Relaxed structures from a DFT study of the Ga vacancy at the threading screw (c-type) dislocation in GaN (P63mc)

They can include metastable forms and reference structures, such as a clean host or a free molecule. Learned potentials proposed many of the starting structures, and made any amorphous part.

The defect in the dipole's cell (Ga335N336, charge +3), relaxed in r2SCAN:
671
Lattice="17.5781 -19.2567 2.5678 20.6375 19.2567 -2.5087 0 0 10.3674" pbc="T T T"
N 15.358 13.324 -1.375
N 16.96 10.548 -1.335
N 23.311 10.556 -1.305
N 24.885 13.337 -1.286
N 20.133 10.554 -1.243
N 18.522 13.327 -1.176
N 21.704 13.329 -1.154
N 23.274 16.1 -0.981
Ga 13.764 8.705 -0.917
Ga 26.522 8.715 -0.894
N 20.082 16.095 -0.932
Ga 15.341 11.469 -0.795
Ga 24.959 5.949 -0.694
Ga 15.377 5.964 -0.669
Ga 16.954 8.713 -0.688
Ga 23.34 8.714 -0.675
Ga 24.916 11.474 -0.733
Ga 20.146 8.714 -0.605
Ga 18.53 11.468 -0.614
Ga 21.724 11.468 -0.597
Ga 16.911 14.222 -0.553
Ga 18.57 5.961 -0.524
Ga 21.765 5.96 -0.53
Ga 23.299 14.222 -0.503
Ga 23.399 3.206 -0.376
Ga 20.104 14.218 -0.45
Ga 16.996 3.214 -0.348
Ga 20.194 3.211 -0.304
N 4.224 3.236 -0.236
Ga 18.48 16.964 -0.221
Ga 21.673 16.966 -0.213
N 9.288 0.54 0.02
Ga 15.418 0.476 -0.031
Ga 18.621 0.467 -0.021
Ga 21.841 0.467 -0.026
Ga 12.264 0.594 -0.031
N 32.757 3.21 0.02
N 7.47 3.238 0.081
Ga 2.599 2.285 0.245
Ga 23.433 -2.268 0.354
Ga 5.796 2.302 0.374
Ga 34.403 2.26 0.409
N 28.353 -3.17 0.515
Ga 13.843 -2.271 0.478
N 9.05 5.943 0.513
N 31.225 5.981 0.476
Ga 26.654 -2.276 0.583
N 29.548 3.277 0.642
Ga 31.193 2.297 0.703
N 10.624 8.698 0.698
N 29.655 8.737 0.733
Ga 25 -5.021 0.776
N 8.952 -3.172 0.785
N 10.718 3.198 0.827
N 7.404 -5.939 0.918
Ga 12.293 -5.113 0.918
Ga 32.855 5.021 0.86
Ga 7.374 5.061 0.884
N 28.063 5.986 0.922
Ga 8.996 2.47 0.964
N 12.23 5.938 0.968
N 13.8 8.694 1.039
Ga 10.652 -7.795 1.146
Ga 26.576 -7.782 1.082
Ga 10.707 -2.697 1.134
N 26.482 8.735 1.061
Ga 28.173 -4.999 1.198
N 31.324 -3.116 1.197
Ga 8.987 7.785 1.155
N 15.387 11.45 1.161
N 24.892 11.499 1.222
N 5.825 -3.142 1.33
N 26.531 3.162 1.312
Ga 29.707 5.062 1.322
N 15.387 5.915 1.289
N 24.922 5.945 1.26
N 16.972 8.69 1.268
N 20.147 8.705 1.35
N 23.321 8.717 1.279
N 18.548 11.47 1.34
Ga 9.03 -5.059 1.375
N 13.801 3.125 1.424
Ga 10.591 5.041 1.397
N 18.572 5.928 1.432
N 21.755 5.937 1.426
N 21.72 11.482 1.357
N 16.957 14.237 1.403
Ga 7.463 -7.792 1.5
Ga 29.744 -7.792 1.456
N 34.473 -3.151 1.549
Ga 12.172 7.791 1.536
Ga 28.11 7.816 1.541
N 20.12 14.242 1.504
N 23.292 14.255 1.452
N 16.994 3.158 1.609
N 23.377 3.164 1.583
Ga 31.31 -5.01 1.69
Ga 29.739 -2.171 1.693
N 7.272 -0.314 1.674
N 28.346 0.355 1.658
N 20.188 3.167 1.653
Ga 13.759 10.535 1.653
Ga 26.509 10.562 1.715
N 18.519 16.999 1.734
N 21.688 17.003 1.742
Ga 5.859 -5.027 1.794
N 4.17 -0.388 1.821
Ga 28.16 2.3 1.776
Ga 26.547 5.05 1.785
Ga 15.358 7.783 1.835
Ga 24.933 7.802 1.835
Ga 7.398 -2.227 1.909
N 0.995 -0.405 1.867
N 32.795 -0.351 1.893
N 36.01 -0.401 1.939
N 12.215 0.265 1.91
N 15.414 0.388 1.926
N 18.616 0.411 1.936
N 21.824 0.41 1.932
N 25.042 0.39 1.88
Ga 13.767 5.03 1.86
Ga 16.947 10.531 1.896
Ga 23.324 10.555 1.923
Ga 15.354 13.261 1.859
Ga 24.905 13.313 1.94
Ga 12.22 2.23 2.048
Ga 18.554 7.789 1.988
Ga 21.746 7.796 1.989
Ga 20.134 10.546 1.987
Ga 16.972 5.039 2.081
Ga 20.168 5.043 2.142
Ga 23.36 5.044 2.06
Ga 18.524 13.291 2.052
Ga 21.712 13.301 2.074
Ga 4.226 -2.282 2.201
N 20.228 -2.33 2.238
Ga 32.867 -2.275 2.189
N 2.603 2.346 2.201
Ga 24.98 2.292 2.233
Ga 23.289 16.054 2.247
N 15.351 -16.044 2.323
N 18.578 -16.034 2.263
N 17.027 -2.336 2.262
N 23.438 -2.336 2.311
N 29.482 -0.261 2.323
Ga 15.404 2.287 2.295
N 5.796 2.385 2.326
Ga 20.098 16.043 2.296
N 13.834 -2.364 2.43
Ga 18.595 2.295 2.372
Ga 21.788 2.296 2.36
N 34.41 2.343 2.369
N 16.984 -13.3 2.508
N 20.197 -13.291 2.517
N 18.62 -5.071 2.472
N 21.822 -5.068 2.518
N 18.601 -10.554 2.605
N 17.011 -7.814 2.625
N 20.213 -7.809 2.609
N 15.423 -5.077 2.58
N 26.675 -2.377 2.556
Ga 26.612 -0.468 2.626
Ga 2.577 0.46 2.602
Ga 5.714 0.483 2.584
Ga 8.757 0.454 2.607
N 13.773 -13.299 2.657
N 23.41 -13.288 2.698
N 15.398 -10.56 2.683
N 21.809 -10.549 2.683
N 25.02 -5.062 2.73
Ga 13.851 -0.462 2.728
Ga 17.029 -0.453 2.679
Ga 20.219 -0.45 2.672
Ga 23.416 -0.447 2.676
Ga 34.43 0.445 2.715
Ga 37.615 0.451 2.681
Ga 31.327 0.565 2.739
N 31.201 2.447 2.671
Ga 16.975 -16.981 2.817
N 13.816 -7.819 2.794
N 23.417 -7.807 2.75
N 7.413 5.079 2.839
N 32.839 5.08 2.816
N 25.016 -10.556 2.919
N 12.2 -10.535 2.91
N 12.239 -5.094 2.869
N 8.944 2.334 2.896
N 26.608 -7.805 3.037
Ga 18.635 -3.202 2.96
Ga 21.821 -3.196 2.989
N 10.689 -2.455 2.988
Ga 10.741 -0.553 3.028
Ga 4.174 3.214 2.991
Ga 15.398 -14.237 3.133
Ga 18.589 -14.228 3.068
N 10.61 -7.772 3.102
Ga 15.464 -3.209 3.057
N 9.033 7.769 3.112
Ga 21.774 -14.216 3.158
Ga 17.011 -11.48 3.239
Ga 20.194 -11.467 3.241
Ga 17.039 -5.964 3.196
Ga 20.217 -5.954 3.17
N 28.214 -5.065 3.154
Ga 25.017 -3.181 3.157
Ga 15.437 -8.73 3.34
Ga 18.616 -8.716 3.252
Ga 21.797 -8.707 3.318
Ga 23.397 -5.949 3.3
N 9 -5.007 3.331
Ga 7.325 3.229 3.314
Ga 32.863 3.208 3.257
N 29.638 5.046 3.282
Ga 13.824 -11.477 3.389
Ga 23.377 -11.459 3.405
N 29.788 -7.803 3.413
Ga 13.873 -5.988 3.39
Ga 12.359 -3.265 3.422
N 10.634 4.985 3.358
Ga 24.977 -8.713 3.537
N 7.426 -7.758 3.456
N 12.211 7.756 3.494
N 28.069 7.803 3.497
Ga 12.244 -8.709 3.573
Ga 26.566 -5.96 3.605
N 31.403 -5.073 3.647
N 13.791 10.529 3.608
Ga 10.651 -11.457 3.681
Ga 10.656 -5.948 3.738
Ga 28.185 -3.254 3.74
N 29.915 -2.419 3.654
N 26.484 5.038 3.746
Ga 8.979 5.941 3.737
Ga 31.297 5.961 3.705
N 26.48 10.567 3.671
N 5.833 -4.982 3.75
N 28.017 2.268 3.758
N 13.806 4.986 3.815
N 15.384 7.764 3.79
N 24.901 7.796 3.792
N 15.351 13.313 3.816
Ga 9.059 -8.697 3.903
Ga 28.154 -8.717 3.875
N 7.412 -2.177 3.86
Ga 29.708 3.229 3.882
N 18.559 7.778 3.942
N 21.732 7.787 3.944
Ga 10.578 8.702 3.926
N 16.957 10.542 3.851
N 20.13 10.554 3.942
N 23.305 10.561 3.879
N 24.878 13.331 3.897
Ga 9.031 -3.208 4.026
N 12.242 2.175 3.986
Ga 10.597 3.184 4.036
N 16.984 5.008 4.035
N 23.331 5.021 4.016
Ga 29.703 8.723 3.962
N 18.519 13.324 4.008
N 21.699 13.329 4.03
Ga 29.749 -5.977 4.051
N 32.959 -2.25 4.142
N 20.16 5.018 4.096
Ga 7.456 -5.949 4.157
N 4.234 -2.235 4.156
N 15.403 2.244 4.247
N 24.928 2.254 4.195
Ga 12.174 5.948 4.198
Ga 28.119 5.983 4.152
N 23.263 16.097 4.205
N 18.586 2.26 4.327
N 21.764 2.262 4.316
Ga 13.761 8.704 4.268
Ga 26.519 8.728 4.292
N 20.074 16.094 4.254
Ga 29.861 -0.691 4.445
Ga 15.339 11.462 4.397
Ga 31.392 -3.325 4.46
N 5.835 0.525 4.526
Ga 26.515 3.286 4.549
Ga 15.367 5.954 4.514
Ga 24.934 5.984 4.493
Ga 16.949 8.709 4.498
Ga 23.331 8.723 4.51
Ga 24.912 11.474 4.453
Ga 5.858 -3.191 4.552
N 16.998 -0.488 4.634
N 20.197 -0.484 4.628
N 23.376 -0.491 4.636
N 26.513 -0.524 4.578
N 2.62 0.497 4.555
N 37.64 0.487 4.638
Ga 13.777 3.206 4.638
Ga 20.141 8.716 4.58
Ga 18.527 11.466 4.571
Ga 21.719 11.471 4.589
Ga 16.906 14.218 4.633
N 13.778 -0.502 4.685
N 31.355 0.475 4.666
N 34.46 0.477 4.676
Ga 18.562 5.962 4.66
Ga 21.753 5.968 4.655
Ga 20.1 14.218 4.736
Ga 23.296 14.221 4.682
N 16.98 -16.921 4.773
Ga 34.498 -3.224 4.774
Ga 16.984 3.212 4.835
Ga 23.36 3.224 4.809
N 18.612 -3.225 4.916
N 21.817 -3.226 4.945
Ga 7.444 -0.453 4.938
Ga 27.83 0.735 4.879
N 4.235 3.234 4.949
Ga 20.177 3.217 4.881
N 18.594 -14.182 5.022
N 15.401 -3.226 5.014
Ga 4.223 -0.454 5.049
Ga 18.466 16.961 4.97
Ga 21.663 16.966 4.973
N 15.392 -14.186 5.088
N 21.793 -14.17 5.112
N 20.217 -5.965 5.124
N 25.023 -3.225 5.118
Ga 1.023 -0.463 5.097
N 10.466 -0.422 5.057
Ga 24.94 0.479 5.125
N 17.003 -11.449 5.192
N 20.205 -11.442 5.195
N 18.611 -8.706 5.205
N 17.011 -5.966 5.15
Ga 32.886 -0.512 5.156
Ga 36.055 -0.477 5.176
Ga 12.201 0.471 5.167
Ga 15.407 0.47 5.15
Ga 18.602 0.468 5.163
Ga 21.785 0.473 5.164
N 32.801 3.204 5.214
N 13.801 -11.445 5.344
N 15.408 -8.709 5.294
N 21.815 -8.705 5.272
N 13.806 -5.966 5.343
N 23.422 -5.968 5.256
N 9.25 0.371 5.343
N 7.472 3.236 5.275
N 23.406 -11.445 5.359
N 12.191 -3.217 5.361
Ga 2.61 2.285 5.43
Ga 15.394 -16.063 5.546
Ga 18.577 -16.055 5.49
N 12.201 -8.698 5.528
N 25.015 -8.723 5.493
Ga 17.027 -2.282 5.491
Ga 20.212 -2.281 5.467
Ga 23.392 -2.279 5.539
N 10.607 -11.452 5.638
N 26.614 -5.977 5.564
Ga 5.801 2.286 5.562
Ga 34.451 2.258 5.592
Ga 17.001 -13.308 5.737
Ga 20.179 -13.296 5.746
N 10.593 -5.933 5.695
Ga 18.621 -5.035 5.703
Ga 21.803 -5.033 5.749
N 28.208 -3.234 5.681
Ga 13.851 -2.275 5.669
N 9.05 5.949 5.697
N 31.238 5.968 5.659
Ga 18.603 -10.547 5.836
N 28.198 -8.732 5.832
Ga 20.205 -7.788 5.84
Ga 15.44 -5.038 5.81
Ga 26.553 -2.3 5.814
N 29.635 3.182 5.834
Ga 13.827 -13.302 5.888
Ga 23.358 -13.286 5.928
Ga 15.424 -10.553 5.914
Ga 21.786 -10.54 5.914
N 9.018 -8.693 5.859
Ga 17.023 -7.794 5.856
Ga 31.296 2.178 5.906
N 10.624 8.708 5.883
N 29.659 8.732 5.918
Ga 13.842 -7.801 6.025
Ga 23.39 -7.79 5.979
N 29.78 -5.962 6.008
Ga 24.979 -5.033 5.957
N 8.942 -3.158 5.988
N 10.728 3.215 6.016
Ga 32.87 5.006 6.043
Ga 24.975 -10.552 6.147
Ga 12.242 -10.544 6.139
N 7.421 -5.925 6.113
Ga 12.257 -5.049 6.104
Ga 10.637 -2.283 6.099
Ga 9.029 2.417 6.07
Ga 7.382 5.054 6.075
N 28.082 5.958 6.104
N 12.23 5.948 6.154
N 13.8 8.709 6.223
N 26.491 8.729 6.246
Ga 10.652 -7.779 6.328
Ga 26.564 -7.794 6.268
Ga 8.988 7.791 6.339
Ga 28.13 -5.038 6.396
N 31.332 -3.17 6.382
N 24.932 5.942 6.449
N 15.372 11.488 6.35
N 24.894 11.499 6.408
N 5.796 -3.167 6.511
N 29.438 -0.304 6.453
N 26.557 3.157 6.505
Ga 29.73 5.019 6.485
N 15.394 5.93 6.47
N 16.97 8.707 6.452
N 20.147 8.711 6.534
N 23.323 8.718 6.465
N 18.542 11.484 6.525
N 21.718 11.486 6.542
Ga 29.738 -7.796 6.639
Ga 9.058 -5.011 6.563
N 13.826 3.152 6.594
Ga 10.588 5.051 6.584
N 18.574 5.936 6.616
N 21.757 5.94 6.61
N 16.935 14.264 6.586
N 23.29 14.257 6.637
Ga 7.469 -7.779 6.684
N 34.466 -3.156 6.734
Ga 12.173 7.8 6.72
Ga 28.12 7.799 6.723
N 20.109 14.25 6.69
Ga 29.646 -2.3 6.763
N 28.134 0.356 6.76
N 17.001 3.166 6.793
N 20.191 3.171 6.838
N 23.381 3.166 6.766
Ga 13.754 10.553 6.837
Ga 31.298 -5.038 6.908
N 7.143 -0.399 6.871
Ga 26.514 10.561 6.897
N 18.477 17.006 6.923
N 21.672 17.004 6.928
Ga 5.854 -5.041 6.976
N 4.141 -0.392 7.003
Ga 28.209 2.302 7.021
Ga 13.777 5.046 7.038
Ga 26.558 5.047 6.991
Ga 15.359 7.795 7.018
Ga 24.937 7.801 7.023
Ga 15.314 13.319 7.04
Ga 7.374 -2.286 7.101
N 0.98 -0.407 7.054
N 32.733 -0.386 7.13
N 35.99 -0.406 7.137
N 12.293 0.329 7.127
N 15.438 0.399 7.109
N 18.622 0.414 7.121
N 21.824 0.413 7.123
N 25.045 0.39 7.084
Ga 16.936 10.553 7.079
Ga 23.324 10.557 7.108
Ga 24.907 13.317 7.124
Ga 12.252 2.269 7.21
Ga 23.364 5.045 7.247
Ga 18.552 7.798 7.172
Ga 21.746 7.8 7.174
Ga 20.129 10.553 7.171
Ga 18.505 13.309 7.236
Ga 16.974 5.046 7.265
Ga 20.17 5.047 7.327
Ga 21.705 13.307 7.258
N 18.593 -16.029 7.446
Ga 4.214 -2.284 7.384
N 17.027 -2.334 7.447
N 20.222 -2.328 7.423
Ga 32.841 -2.303 7.388
Ga 8.778 0.348 7.419
N 2.602 2.345 7.386
Ga 24.988 2.294 7.424
Ga 23.283 16.057 7.429
N 15.381 -16.035 7.502
N 23.419 -2.331 7.495
Ga 15.412 2.297 7.477
Ga 21.793 2.298 7.548
N 34.418 2.322 7.548
N 5.793 2.367 7.511
Ga 20.072 16.054 7.479
N 13.847 -2.348 7.621
Ga 18.6 2.298 7.556
N 16.991 -13.296 7.692
N 20.203 -13.29 7.701
N 18.619 -5.07 7.657
N 21.818 -5.066 7.703
N 13.783 -13.297 7.845
N 18.604 -10.552 7.789
N 17.011 -7.813 7.81
N 20.213 -7.809 7.794
N 15.424 -5.074 7.764
N 26.612 -2.33 7.762
Ga 2.559 0.458 7.787
Ga 5.68 0.469 7.788
N 23.416 -13.288 7.886
N 15.399 -10.557 7.868
N 21.811 -10.548 7.868
N 23.416 -7.804 7.934
N 25.012 -5.055 7.912
Ga 17.041 -0.45 7.862
Ga 13.888 -0.447 7.916
Ga 20.225 -0.448 7.86
Ga 23.428 -0.443 7.873
Ga 26.65 -0.434 7.917
Ga 34.368 0.427 7.908
Ga 37.594 0.448 7.87
N 31.216 2.241 7.879
Ga 16.996 -16.979 8.001
N 13.814 -7.815 7.978
Ga 31.064 0.312 8.031
N 8.95 2.222 8.048
N 7.423 5.049 8.027
N 32.828 5.03 7.999
N 12.201 -10.536 8.094
N 25.018 -10.55 8.104
N 12.234 -5.083 8.056
Ga 18.633 -3.201 8.145
N 10.69 -2.372 8.103
Ga 10.785 -0.49 8.087
N 26.608 -7.786 8.224
Ga 15.464 -3.208 8.243
Ga 21.814 -3.194 8.176
Ga 4.178 3.211 8.173
Ga 15.409 -14.234 8.319
Ga 18.595 -14.225 8.252
Ga 21.781 -14.217 8.342
N 10.61 -7.769 8.286
N 9.034 7.766 8.296
Ga 17.013 -11.477 8.422
Ga 20.197 -11.467 8.426
Ga 18.616 -8.716 8.436
Ga 17.039 -5.963 8.379
Ga 20.216 -5.954 8.354
N 28.198 -5.007 8.355
Ga 24.997 -3.177 8.352
Ga 32.839 3.137 8.42
N 29.658 5.022 8.443
Ga 15.435 -8.727 8.522
Ga 21.798 -8.707 8.503
Ga 23.396 -5.947 8.484
N 9.015 -4.98 8.524
Ga 12.315 -3.235 8.532
Ga 7.362 3.176 8.475
N 10.63 4.983 8.544
Ga 13.826 -11.478 8.574
Ga 23.381 -11.458 8.591
N 7.431 -7.752 8.64
N 29.783 -7.778 8.596
Ga 13.868 -5.979 8.561
N 29.788 -2.133 8.649
Ga 24.98 -8.704 8.722
N 12.212 7.759 8.677
N 28.074 7.783 8.679
Ga 12.243 -8.709 8.754
Ga 26.566 -5.934 8.796
N 13.794 10.531 8.792
Ga 10.654 -11.466 8.865
Ga 10.657 -5.941 8.917
N 5.834 -4.976 8.934
N 31.351 -4.976 8.858
Ga 28.213 -3.144 8.899
N 26.517 4.978 8.944
Ga 8.977 5.936 8.921
Ga 31.3 5.945 8.885
N 26.479 10.555 8.852
N 28.13 2.126 8.958
Ga 29.721 3.206 9.043
N 13.82 5.01 8.995
N 15.39 7.772 8.973
N 24.911 7.774 8.977
Ga 9.06 -8.698 9.085
Ga 28.154 -8.705 9.058
N 7.43 -2.174 9.061
N 12.284 2.249 9.148
N 18.563 7.779 9.126
N 21.737 7.782 9.128
Ga 10.578 8.703 9.109
Ga 29.704 8.711 9.145
Ga 29.73 -5.945 9.236
Ga 9.089 -3.156 9.171
Ga 10.601 3.179 9.216
N 16.99 5.011 9.22
N 23.343 5.008 9.2
Ga 7.463 -5.935 9.327
N 4.234 -2.236 9.341
N 32.873 -2.213 9.34
N 20.168 5.016 9.28
Ga 28.131 5.959 9.335
N 24.97 2.24 9.373
N 15.411 2.252 9.434
Ga 12.176 5.95 9.379
N 18.598 2.26 9.511
N 21.788 2.259 9.502
Ga 31.191 -3.131 9.585
Ga 5.868 -3.184 9.738
N 2.601 0.494 9.742
N 5.818 0.53 9.727
Ga 26.62 3.167 9.716
N 17.007 -0.485 9.819
N 20.228 -0.48 9.816
N 23.469 -0.478 9.83
N 37.589 0.482 9.826
Ga 13.8 3.242 9.826
N 13.767 -0.486 9.871
N 26.8 -0.449 9.867
N 34.314 0.479 9.864
N 16.981 -16.924 9.958
Ga 34.431 -3.191 9.96
N 10.396 0.106 9.976
Ga 28.616 0.392 10.03
N 30.799 0.442 10.03
N 18.622 -3.221 10.101
N 21.844 -3.216 10.133
Ga 7.445 -0.41 10.08
N 18.595 -14.184 10.206
N 15.399 -3.221 10.201
Ga 4.208 -0.457 10.236
N 15.391 -14.196 10.274
N 21.796 -14.173 10.295
N 17.017 -5.966 10.334
N 20.227 -5.962 10.309
N 25.077 -3.21 10.313
Ga 0.992 -0.461 10.278
Ga 32.643 -0.46 10.313
Ga 35.969 -0.464 10.346
Ga 25.108 0.471 10.286
N 17.004 -11.454 10.376
N 20.208 -11.443 10.379
N 18.615 -8.706 10.389
N 23.439 -5.96 10.441
N 13.798 -11.462 10.529
N 23.413 -11.453 10.545
N 15.413 -8.72 10.476
N 21.822 -8.705 10.457
N 13.827 -5.987 10.518
N 12.205 -3.257 10.511
Ga 15.387 -16.075 10.731
Ga 18.575 -16.057 10.674
N 12.204 -8.705 10.711
N 25.024 -8.716 10.678
Ga 17.032 -2.28 10.675
Ga 20.229 -2.279 10.65
N 10.611 -11.465 10.821
N 26.642 -5.953 10.754
Ga 16.999 -13.313 10.921
Ga 20.182 -13.298 10.929
N 10.597 -5.942 10.882
Ga 18.628 -5.034 10.886
Ga 21.816 -5.028 10.932
Ga 18.604 -10.549 11.019
N 9.016 -8.702 11.042
N 28.204 -8.729 11.014
Ga 17.026 -7.796 11.039
Ga 20.21 -7.788 11.024
Ga 15.448 -5.038 10.994
Ga 13.815 -13.327 11.067
Ga 23.367 -13.301 11.109
Ga 15.423 -10.565 11.097
Ga 21.791 -10.543 11.097
Ga 13.851 -7.82 11.209
Ga 23.397 -7.785 11.163
N 29.799 -5.962 11.191
Ga 12.242 -10.554 11.322
Ga 24.979 -10.55 11.33
